Relaxed structures from a DFT study of V on Si's site at the intrinsic stacking fault on (111) in SiC (F-43m)

They can include metastable forms, forms that only their symmetry keeps from distorting, and reference structures, such as a clean host or a free molecule. Many lattices were held, and may come from another functional. Learned potentials proposed many of the starting structures, and made any amorphous part.

A periodic cell with the fault and a point defect at one site (132 C, 131 Si and 1 V atoms, charge +1), relaxed in r2SCAN:
264
Lattice="9.2362 -5.3325 0 0 10.6651 0 0 0 27.6685" pbc="T T T"
C 4.619 -2.667 1.878
C 7.697 -2.667 1.878
C 0.001 0 1.878
C 3.079 0 1.878
C 6.158 0 1.878
C 1.54 2.666 1.878
C 4.619 2.666 1.878
C 7.698 2.666 1.878
C 0 5.332 1.878
C 3.079 5.332 1.878
C 6.158 5.332 1.878
C 1.54 7.998 1.878
Si 6.158 -3.556 2.503
Si 1.54 -0.889 2.503
Si 4.619 -0.889 2.503
Si 7.697 -0.889 2.503
Si 0 1.777 2.503
Si 3.079 1.777 2.503
Si 6.158 1.777 2.503
Si 1.54 4.443 2.503
Si 4.619 4.443 2.503
Si 7.698 4.443 2.503
Si 0.001 7.11 2.503
Si 3.079 7.109 2.503
C 6.158 -3.556 4.392
C 1.54 -0.889 4.392
C 4.618 -0.889 4.392
C 7.697 -0.889 4.392
C 0 1.777 4.392
C 3.079 1.777 4.392
C 6.158 1.777 4.392
C 1.54 4.443 4.392
C 4.619 4.443 4.392
C 7.698 4.443 4.392
C 0.001 7.109 4.392
C 3.079 7.109 4.392
Si 7.697 -4.444 5.015
Si 3.079 -1.778 5.015
Si 6.158 -1.778 5.015
Si 1.54 0.888 5.015
Si 4.619 0.888 5.015
Si 7.698 0.888 5.015
Si 0 3.555 5.015
Si 3.079 3.555 5.015
Si 6.158 3.555 5.015
Si 1.54 6.221 5.015
Si 4.619 6.22 5.015
Si 0.001 8.887 5.015
C 7.698 -4.444 6.906
C 3.079 -1.778 6.906
C 6.158 -1.778 6.906
C 1.54 0.888 6.906
C 4.618 0.888 6.906
C 7.697 0.888 6.906
C 0 3.555 6.906
C 3.079 3.554 6.906
C 6.158 3.554 6.906
C 1.54 6.221 6.906
C 4.619 6.22 6.906
C 0.001 8.887 6.906
Si 4.619 -2.667 7.527
Si 7.697 -2.667 7.527
Si 0 -0.001 7.527
Si 3.079 -0.001 7.526
Si 6.158 -0.001 7.527
Si 1.54 2.666 7.526
Si 4.619 2.666 7.526
Si 7.698 2.666 7.526
Si 0 5.332 7.527
Si 3.079 5.332 7.527
Si 6.158 5.332 7.527
Si 1.54 7.998 7.527
C 4.618 -2.667 9.42
C 7.696 -2.666 9.42
C 0.001 0 9.42
C 3.079 0 9.42
C 6.158 0 9.42
C 1.539 2.666 9.42
C 4.619 2.666 9.42
C 7.698 2.666 9.419
C 0 5.332 9.419
C 3.079 5.332 9.42
C 6.159 5.332 9.419
C 1.54 7.998 9.42
Si 6.158 -3.556 10.04
Si 9.235 -3.555 10.037
Si 4.619 -0.891 10.037
Si 7.697 -0.889 10.04
Si 3.079 1.777 10.033
Si 6.16 1.777 10.037
Si 1.539 4.445 10.036
Si 4.62 4.445 10.036
Si 7.698 4.443 10.04
Si 0.001 7.11 10.04
Si 3.079 7.109 10.04
Si 1.539 9.775 10.037
C 6.158 -3.555 11.932
C 9.234 -3.554 11.932
C 4.619 -0.892 11.933
C 7.697 -0.889 11.932
C 3.079 1.777 11.94
C 6.161 1.779 11.932
C 1.537 4.445 11.932
C 4.621 4.445 11.932
C 7.698 4.444 11.932
C 0.001 7.11 11.932
C 3.079 7.109 11.932
C 1.54 9.773 11.932
Si 1.531 0.883 12.539
Si 4.628 0.883 12.539
Si 3.079 3.565 12.539
Si 6.16 -1.78 12.56
Si 9.234 -1.776 12.559
Si 7.7 0.888 12.559
Si 6.161 3.557 12.559
Si 9.235 3.553 12.559
Si 1.539 6.224 12.559
Si 4.619 6.223 12.559
Si 7.695 6.22 12.559
Si 3.079 8.884 12.559
C 1.496 0.863 14.443
C 4.663 0.863 14.443
C 3.079 3.606 14.443
C 6.16 -1.782 14.455
C 9.232 -1.775 14.455
C 7.702 0.888 14.454
C 6.163 3.557 14.455
C 9.235 3.551 14.454
C 1.538 6.225 14.454
C 4.621 6.224 14.454
C 7.694 6.221 14.454
C 3.08 8.882 14.455
Si 6.158 -3.556 15.092
Si 9.212 -3.542 15.098
Si 4.62 -0.917 15.098
Si 7.693 -0.886 15.091
V 3.08 1.777 15.053
Si 6.183 1.79 15.098
Si 7.703 4.446 15.091
Si 1.517 4.459 15.098
Si 4.642 4.459 15.098
Si 0.001 7.11 15.092
Si 3.08 7.104 15.091
Si 1.539 9.748 15.098
C 6.159 -3.556 16.979
C 9.231 -3.554 16.98
C 4.621 -0.896 16.98
C 7.697 -0.889 16.979
C 3.08 1.777 16.969
C 6.165 1.779 16.98
C 1.536 4.448 16.98
C 4.624 4.448 16.98
C 7.699 4.443 16.979
C 0.001 7.11 16.979
C 3.08 7.109 16.979
C 1.539 9.769 16.98
Si 6.164 -1.782 17.615
Si 9.233 -1.776 17.616
Si 1.515 0.873 17.606
Si 4.645 0.873 17.606
Si 7.704 0.886 17.615
Si 3.08 3.584 17.606
Si 6.163 3.557 17.616
Si 9.232 3.55 17.615
Si 1.539 6.227 17.614
Si 4.62 6.227 17.615
Si 7.692 6.218 17.615
Si 3.08 8.882 17.616
C 7.697 -4.444 19.492
C 3.079 -1.779 19.492
C 6.159 -1.779 19.492
C 1.542 0.889 19.483
C 4.617 0.889 19.483
C 7.699 0.888 19.492
C 0 3.555 19.492
C 3.08 3.553 19.483
C 6.159 3.555 19.492
C 1.54 6.221 19.492
C 4.619 6.222 19.492
C 0.001 8.886 19.492
Si 4.619 -2.667 20.127
Si 7.697 -2.667 20.127
Si 3.08 -0.002 20.122
Si 6.161 -0.002 20.124
Si 1.539 2.667 20.122
Si 4.621 2.667 20.122
Si 7.698 2.665 20.127
Si 0.001 5.332 20.127
Si 3.08 5.335 20.124
Si 6.158 5.333 20.127
Si 9.234 5.33 20.124
Si 1.54 7.998 20.127
C 4.619 -2.667 22.006
C 7.697 -2.667 22.006
C 0.002 0 22.004
C 3.079 0 22.002
C 6.157 0 22.004
C 1.541 2.665 22.002
C 4.618 2.665 22.002
C 7.698 2.666 22.006
C 0.001 5.332 22.006
C 3.08 5.331 22.003
C 6.158 5.332 22.006
C 1.54 7.998 22.006
Si 6.158 -3.555 22.638
Si 1.541 -0.889 22.636
Si 4.618 -0.889 22.636
Si 7.697 -0.889 22.637
Si 0.001 1.778 22.636
Si 3.08 1.777 22.635
Si 6.158 1.777 22.636
Si 1.54 4.443 22.636
Si 4.619 4.443 22.636
Si 7.698 4.443 22.637
Si 0.001 7.11 22.638
Si 3.08 7.109 22.637
C 6.158 -3.556 24.519
C 1.541 -0.889 24.517
C 4.619 -0.889 24.517
C 7.697 -0.889 24.518
C 0.001 1.777 24.517
C 3.079 1.777 24.517
C 6.158 1.777 24.517
C 1.54 4.443 24.517
C 4.619 4.443 24.517
C 7.698 4.444 24.518
C 0.001 7.11 24.519
C 3.08 7.109 24.518
Si 7.698 -4.444 25.148
Si 3.079 -1.778 25.148
Si 6.158 -1.778 25.148
Si 1.54 0.888 25.147
Si 4.619 0.888 25.148
Si 7.697 0.889 25.148
Si 0.001 3.555 25.148
Si 3.08 3.554 25.148
Si 6.158 3.554 25.148
Si 1.54 6.22 25.148
Si 4.619 6.22 25.148
Si 0.001 8.887 25.148
C 7.698 -4.444 27.032
C 3.08 -1.778 27.032
C 6.158 -1.778 27.032
C 1.54 0.888 27.032
C 4.619 0.888 27.032
C 7.697 0.888 27.032
C 0.001 3.555 27.032
C 3.079 3.554 27.032
C 6.158 3.555 27.032
C 1.54 6.22 27.032
C 4.619 6.22 27.032
C 0.001 8.887 27.032
Si 4.619 -2.667 27.66
Si 7.697 -2.667 27.66
Si 0.001 0 27.66
Si 3.079 -0.001 27.66
Si 6.158 0 27.66
Si 1.54 2.666 27.66
Si 4.619 2.666 27.66
Si 7.698 2.666 27.66
Si 0 5.332 27.66
Si 3.079 5.332 27.66
Si 6.158 5.332 27.66
Si 1.54 7.998 27.66

A periodic cell with the fault and a point defect at one site (132 C, 131 Si and 1 V atoms, charge +1), relaxed in r2SCAN:
264
Lattice="9.2362 -5.3325 0 0 10.6651 0 0 0 27.6685" pbc="T T T"
C 4.618 -2.666 1.877
C 7.697 -2.666 1.877
C 0.001 0 1.877
C 3.079 0 1.877
C 6.158 0 1.877
C 1.54 2.666 1.877
C 4.619 2.667 1.877
C 7.698 2.666 1.877
C 0.001 5.332 1.877
C 3.079 5.333 1.877
C 6.158 5.333 1.877
C 1.54 7.999 1.877
Si 6.158 -3.555 2.5
Si 1.54 -0.889 2.499
Si 4.619 -0.889 2.5
Si 7.697 -0.888 2.5
Si 0 1.778 2.5
Si 3.08 1.778 2.499
Si 6.158 1.778 2.5
Si 1.54 4.444 2.5
Si 4.619 4.444 2.5
Si 7.697 4.444 2.5
Si 0.001 7.11 2.5
Si 3.079 7.11 2.5
C 6.158 -3.555 4.39
C 1.54 -0.889 4.39
C 4.619 -0.889 4.39
C 7.697 -0.888 4.39
C 0 1.778 4.39
C 3.079 1.778 4.39
C 6.158 1.778 4.391
C 1.54 4.444 4.39
C 4.619 4.444 4.39
C 7.698 4.444 4.39
C 0.001 7.11 4.39
C 3.079 7.11 4.39
Si 7.697 -4.443 5.01
Si 3.079 -1.778 5.01
Si 6.158 -1.777 5.011
Si 1.54 0.889 5.01
Si 4.619 0.889 5.01
Si 7.698 0.889 5.012
Si 0 3.556 5.01
Si 3.08 3.556 5.01
Si 6.158 3.555 5.011
Si 1.54 6.222 5.011
Si 4.619 6.222 5.012
Si 0.001 8.887 5.01
C 7.697 -4.444 6.903
C 3.08 -1.778 6.903
C 6.158 -1.777 6.904
C 1.54 0.889 6.903
C 4.619 0.889 6.903
C 7.697 0.889 6.905
C 0 3.556 6.903
C 3.08 3.556 6.903
C 6.158 3.555 6.904
C 1.54 6.221 6.904
C 4.619 6.221 6.905
C 0 8.887 6.903
Si 4.619 -2.667 7.525
Si 7.697 -2.666 7.521
Si 3.081 -0.001 7.517
Si 6.159 0 7.525
Si 1.54 2.669 7.517
Si 4.619 2.667 7.521
Si 7.697 2.666 7.525
Si 0 5.334 7.525
Si 3.079 5.334 7.525
Si 6.157 5.333 7.525
Si 9.235 5.332 7.517
Si 1.54 7.999 7.52
C 4.619 -2.666 9.419
C 7.696 -2.665 9.417
C 3.081 -0.001 9.414
C 6.158 0 9.419
C 1.54 2.669 9.414
C 4.62 2.667 9.417
C 7.697 2.666 9.418
C 0.001 5.333 9.418
C 3.079 5.333 9.419
C 6.157 5.332 9.419
C 9.235 5.331 9.414
C 1.54 7.997 9.417
Si 1.54 -0.887 10.015
Si 4.623 -0.891 10.039
Si 7.698 -0.887 10.04
Si 0.002 1.776 10.014
Si 3.078 1.776 10.015
Si 6.159 1.776 10.04
Si 9.234 1.778 10.04
Si 1.54 4.448 10.039
Si 4.617 4.446 10.04
Si 7.693 4.442 10.039
Si 3.081 7.11 10.04
Si 6.157 7.108 10.04
C 9.206 -3.538 11.922
C 4.624 -0.892 11.932
C 7.697 -0.887 11.931
C 3.11 1.795 11.922
C 6.159 1.777 11.931
C 9.235 1.776 11.931
C 1.54 4.449 11.932
C 4.618 4.445 11.931
C 7.692 4.441 11.932
C 3.081 7.109 11.931
C 6.156 7.109 11.931
C 1.54 9.741 11.922
Si 3.102 -1.79 12.575
Si 6.163 -1.781 12.569
V 1.54 0.888 12.571
Si 4.64 0.875 12.575
Si 7.697 0.889 12.569
Si 9.214 3.543 12.575
Si 0.001 3.58 12.575
Si 3.078 3.58 12.575
Si 6.152 3.552 12.569
Si 1.54 6.227 12.568
Si 4.618 6.221 12.569
Si 7.676 6.207 12.576
C 6.158 -1.778 14.457
C 9.235 -1.772 14.458
C 1.54 0.889 14.478
C 4.624 0.888 14.458
C 7.697 0.889 14.456
C 3.081 3.56 14.458
C 6.157 3.555 14.457
C 9.233 3.55 14.458
C 1.54 6.222 14.457
C 4.619 6.221 14.456
C 7.692 6.22 14.459
C 3.083 8.883 14.458
Si 9.209 -3.539 15.096
Si 4.622 -0.891 15.098
Si 7.692 -0.885 15.097
Si 3.107 1.793 15.096
Si 6.164 1.78 15.097
Si 1.54 4.448 15.098
Si 4.623 4.448 15.097
Si 7.694 4.441 15.098
Si -0.001 7.103 15.097
Si 3.08 7.104 15.097
Si 6.152 7.112 15.097
Si 1.54 9.744 15.096
C 6.157 -3.555 16.981
C 4.619 -0.889 16.981
C 7.697 -0.888 16.981
C -0.001 1.778 16.977
C 3.081 1.778 16.977
C 6.159 1.777 16.981
C 1.54 4.444 16.981
C 4.62 4.444 16.981
C 7.697 4.443 16.981
C 0.001 7.109 16.981
C 3.08 7.109 16.981
C 1.54 9.774 16.977
Si 3.082 -1.78 17.613
Si 6.159 -1.778 17.615
Si 1.54 0.889 17.609
Si 4.622 0.887 17.613
Si 7.698 0.889 17.614
Si 0.001 3.558 17.613
Si 3.08 3.558 17.613
Si 6.157 3.554 17.615
Si 9.234 3.553 17.613
Si 1.54 6.222 17.614
Si 4.619 6.221 17.615
Si 7.695 6.22 17.613
C 7.698 -4.444 19.491
C 3.079 -1.778 19.491
C 6.158 -1.778 19.493
C 1.54 0.889 19.487
C 4.619 0.889 19.491
C 7.698 0.888 19.493
C 0.001 3.554 19.491
C 3.08 3.554 19.491
C 6.158 3.555 19.493
C 1.54 6.221 19.493
C 4.619 6.221 19.493
C 0.001 8.888 19.491
Si 4.619 -2.667 20.125
Si 7.697 -2.666 20.125
Si 0.001 0 20.123
Si 3.079 0 20.123
Si 6.158 0 20.125
Si 1.54 2.666 20.123
Si 4.619 2.666 20.125
Si 7.698 2.666 20.125
Si 0.001 5.333 20.125
Si 3.08 5.332 20.125
Si 6.158 5.332 20.125
Si 1.54 7.998 20.125
C 4.618 -2.666 22.006
C 7.697 -2.667 22.006
C 0.001 0 22.005
C 3.079 0 22.005
C 6.158 0 22.006
C 1.54 2.666 22.005
C 4.619 2.666 22.006
C 7.698 2.666 22.006
C 0.001 5.332 22.006
C 3.079 5.332 22.006
C 6.158 5.332 22.006
C 1.54 7.999 22.006
Si 6.158 -3.555 22.636
Si 1.54 -0.889 22.635
Si 4.618 -0.889 22.635
Si 7.697 -0.889 22.635
Si 0.001 1.777 22.635
Si 3.079 1.777 22.635
Si 6.158 1.777 22.635
Si 1.54 4.443 22.635
Si 4.619 4.443 22.635
Si 7.698 4.444 22.635
Si 0.001 7.11 22.635
Si 3.079 7.11 22.635
C 6.158 -3.555 24.519
C 1.54 -0.889 24.518
C 4.618 -0.889 24.518
C 7.697 -0.889 24.519
C 0.001 1.777 24.518
C 3.079 1.777 24.518
C 6.158 1.777 24.518
C 1.54 4.443 24.518
C 4.619 4.444 24.518
C 7.698 4.444 24.518
C 0.001 7.11 24.519
C 3.079 7.11 24.518
Si 7.697 -4.444 25.146
Si 3.079 -1.778 25.146
Si 6.158 -1.778 25.146
Si 1.54 0.889 25.146
Si 4.619 0.889 25.146
Si 7.697 0.888 25.146
Si 0 3.555 25.146
Si 3.079 3.555 25.146
Si 6.158 3.555 25.146
Si 1.54 6.221 25.146
Si 4.619 6.221 25.146
Si 0.001 8.887 25.146
C 7.697 -4.444 27.032
C 3.079 -1.778 27.032
C 6.158 -1.778 27.032
C 1.54 0.889 27.032
C 4.619 0.889 27.032
C 7.697 0.889 27.032
C 0 3.555 27.032
C 3.079 3.555 27.032
C 6.158 3.555 27.032
C 1.54 6.221 27.032
C 4.619 6.221 27.032
C 0.001 8.888 27.032
Si 4.618 -2.666 27.657
Si 7.697 -2.666 27.657
Si 0 0 27.657
Si 3.079 0 27.657
Si 6.158 0 27.657
Si 1.54 2.666 27.657
Si 4.619 2.666 27.657
Si 7.697 2.666 27.657
Si 0 5.332 27.657
Si 3.079 5.332 27.657
Si 6.158 5.333 27.657
Si 1.54 7.999 27.657

A periodic cell with the fault and a point defect at one site (132 C, 131 Si and 1 V atoms, charge +1), relaxed in r2SCAN:
264
Lattice="9.2362 -5.3325 0 0 10.6651 0 0 0 27.6685" pbc="T T T"
C 4.619 -2.667 1.878
C 7.698 -2.667 1.878
C 0.001 -0.001 1.878
C 3.079 -0.001 1.878
C 6.158 -0.001 1.878
C 1.54 2.665 1.878
C 4.619 2.665 1.878
C 7.698 2.665 1.878
C 0.001 5.332 1.878
C 3.08 5.332 1.878
C 6.158 5.332 1.878
C 1.54 7.998 1.878
Si 6.158 -3.556 2.506
Si 1.54 -0.89 2.506
Si 4.619 -0.89 2.506
Si 7.698 -0.89 2.506
Si 0.001 1.777 2.506
Si 3.079 1.777 2.506
Si 6.158 1.777 2.506
Si 1.54 4.443 2.506
Si 4.619 4.443 2.506
Si 7.698 4.443 2.506
Si 0.001 7.109 2.506
Si 3.079 7.109 2.506
C 6.158 -3.556 4.392
C 1.54 -0.89 4.392
C 4.619 -0.89 4.392
C 7.698 -0.89 4.392
C 0.001 1.777 4.392
C 3.08 1.777 4.392
C 6.158 1.777 4.392
C 1.54 4.443 4.392
C 4.619 4.443 4.392
C 7.698 4.443 4.392
C 0.001 7.109 4.392
C 3.08 7.109 4.392
Si 7.698 -4.445 5.018
Si 3.08 -1.778 5.018
Si 6.158 -1.778 5.018
Si 1.54 0.888 5.017
Si 4.619 0.888 5.018
Si 7.698 0.888 5.018
Si 0.001 3.554 5.018
Si 3.08 3.554 5.018
Si 6.158 3.554 5.018
Si 1.54 6.221 5.018
Si 4.619 6.221 5.018
Si 0.001 8.887 5.018
C 7.698 -4.444 6.906
C 3.079 -1.778 6.906
C 6.158 -1.778 6.906
C 1.54 0.888 6.906
C 4.619 0.888 6.906
C 7.698 0.888 6.906
C 0.001 3.554 6.906
C 3.079 3.554 6.906
C 6.158 3.554 6.906
C 1.54 6.221 6.906
C 4.619 6.221 6.906
C 0.001 8.887 6.906
Si 4.619 -2.667 7.529
Si 7.698 -2.667 7.529
Si 0.001 -0.001 7.529
Si 3.079 -0.001 7.529
Si 6.158 -0.001 7.529
Si 1.54 2.666 7.529
Si 4.619 2.666 7.529
Si 7.697 2.666 7.529
Si 0.001 5.332 7.529
Si 3.079 5.332 7.529
Si 6.158 5.332 7.529
Si 1.54 7.998 7.529
C 4.619 -2.667 9.42
C 7.697 -2.667 9.42
C 0.001 -0.001 9.42
C 3.079 -0.001 9.42
C 6.158 -0.001 9.42
C 1.54 2.666 9.42
C 4.619 2.666 9.42
C 7.697 2.666 9.42
C 0.001 5.332 9.42
C 3.079 5.332 9.42
C 6.158 5.332 9.42
C 1.54 7.998 9.42
Si 6.158 -3.556 10.04
Si 1.54 -0.89 10.04
Si 4.619 -0.89 10.04
Si 7.697 -0.889 10.04
Si 0 1.777 10.04
Si 3.08 1.777 10.04
Si 6.158 1.777 10.04
Si 1.54 4.443 10.04
Si 4.619 4.443 10.04
Si 7.697 4.443 10.04
Si 0 7.109 10.04
Si 3.079 7.109 10.04
C 6.158 -3.556 11.932
C 1.54 -0.89 11.934
C 4.619 -0.89 11.933
C 7.697 -0.889 11.932
C 0 1.777 11.934
C 3.079 1.777 11.934
C 6.158 1.777 11.932
C 1.54 4.444 11.933
C 4.619 4.443 11.932
C 7.696 4.443 11.933
C 0 7.109 11.932
C 3.079 7.109 11.932
Si 3.081 -1.779 12.555
Si 6.159 -1.779 12.558
Si 1.54 0.888 12.551
Si 4.621 0.887 12.555
Si 7.697 0.888 12.558
Si 0 3.556 12.554
Si 3.079 3.557 12.555
Si 6.157 3.554 12.558
Si 9.235 3.553 12.554
Si 1.54 6.222 12.558
Si 4.619 6.221 12.558
Si 7.695 6.22 12.555
C 3.082 -1.779 14.454
C 6.159 -1.779 14.455
C 1.54 0.888 14.461
C 4.62 0.886 14.455
C 7.697 0.888 14.455
C 0.001 3.558 14.454
C 3.078 3.558 14.454
C 6.157 3.554 14.455
C 9.233 3.553 14.454
C 1.54 6.222 14.455
C 4.618 6.221 14.455
C 7.694 6.218 14.454
Si 9.227 -3.551 15.057
Si 4.622 -0.891 15.08
Si 7.696 -0.887 15.081
Si 3.088 1.782 15.057
Si 6.16 1.777 15.081
Si 1.54 4.447 15.08
Si 4.62 4.445 15.081
Si 7.694 4.441 15.08
Si -0.001 7.107 15.081
Si 3.08 7.107 15.081
Si 6.155 7.11 15.081
Si 1.539 9.765 15.057
C 9.192 -3.53 16.962
C 4.623 -0.892 16.976
C 7.695 -0.886 16.976
C 3.123 1.802 16.962
C 6.161 1.777 16.976
C 9.234 1.773 16.976
C 1.539 4.448 16.975
C 4.62 4.446 16.976
C 7.692 4.44 16.975
C 3.081 7.106 16.976
C 6.154 7.109 16.976
C 1.539 9.724 16.962
Si 6.163 -1.781 17.608
V 1.539 0.888 17.561
Si 4.643 0.874 17.615
Si 7.697 0.888 17.61
Si 9.212 3.539 17.615
Si 0 3.583 17.615
Si 3.079 3.583 17.615
Si 6.152 3.551 17.608
Si 1.539 6.226 17.608
Si 4.618 6.221 17.61
Si 7.672 6.207 17.615
Si 3.103 8.872 17.615
C 6.159 -1.779 19.49
C 9.234 -1.774 19.491
C 1.54 0.888 19.491
C 4.623 0.888 19.491
C 7.697 0.888 19.491
C 3.081 3.558 19.491
C 6.157 3.554 19.49
C 9.234 3.55 19.491
C 1.54 6.222 19.49
C 4.618 6.22 19.491
C 7.692 6.22 19.491
C 3.081 8.883 19.491
Si 7.694 -2.666 20.126
Si 3.101 -0.013 20.121
Si 6.164 -0.003 20.127
Si 1.54 2.69 20.122
Si 4.621 2.667 20.126
Si 7.692 2.662 20.127
Si 0 5.338 20.127
Si 3.08 5.338 20.127
Si 6.152 5.329 20.127
Si 9.215 5.319 20.122
Si 1.54 7.995 20.126
Si 4.623 7.994 20.127
C 4.619 -2.668 22.006
C 7.697 -2.667 22.004
C 0.001 0 22
C 3.078 0 22
C 6.158 -0.001 22.006
C 1.54 2.664 22
C 4.618 2.665 22.004
C 7.697 2.665 22.006
C 0 5.332 22.006
C 3.079 5.332 22.006
C 6.157 5.331 22.006
C 1.54 7.998 22.004
Si 6.158 -3.556 22.639
Si 9.235 -3.555 22.636
Si 4.621 -0.891 22.637
Si 7.697 -0.89 22.639
Si 3.08 1.777 22.636
Si 6.158 1.776 22.639
Si 1.54 4.446 22.638
Si 4.618 4.443 22.639
Si 7.695 4.441 22.637
Si 0 7.11 22.639
Si 3.079 7.11 22.639
Si 1.54 9.774 22.636
C 6.158 -3.556 24.518
C 1.54 -0.889 24.515
C 4.618 -0.889 24.517
C 7.697 -0.89 24.518
C 0.001 1.776 24.515
C 3.079 1.776 24.515
C 6.158 1.777 24.519
C 1.54 4.442 24.517
C 4.618 4.443 24.518
C 7.698 4.443 24.517
C 0.001 7.109 24.519
C 3.079 7.109 24.518
Si 7.698 -4.444 25.15
Si 3.079 -1.778 25.15
Si 6.158 -1.778 25.15
Si 1.54 0.888 25.149
Si 4.618 0.888 25.15
Si 0 3.554 25.15
Si 3.079 3.554 25.15
Si 6.158 3.554 25.15
Si 1.54 6.22 25.15
Si 0.001 8.887 25.15
Si 7.697 0.888 25.151
Si 4.618 6.22 25.15
C 7.698 -4.445 27.032
C 3.079 -1.778 27.032
C 6.158 -1.779 27.032
C 1.54 0.888 27.031
C 4.619 0.888 27.032
C 7.698 0.888 27.033
C 0.001 3.553 27.032
C 3.08 3.554 27.032
C 6.159 3.554 27.032
C 1.54 6.22 27.032
C 4.619 6.22 27.033
C 0.001 8.887 27.032
Si 4.619 -2.667 27.662
Si 7.698 -2.667 27.662
Si 0.001 -0.001 27.662
Si 3.079 -0.001 27.662
Si 6.158 -0.001 27.662
Si 1.54 2.665 27.662
Si 4.619 2.665 27.662
Si 7.698 2.665 27.662
Si 0.001 5.331 27.662
Si 3.08 5.331 27.662
Si 6.158 5.332 27.662
Si 1.54 7.998 27.662
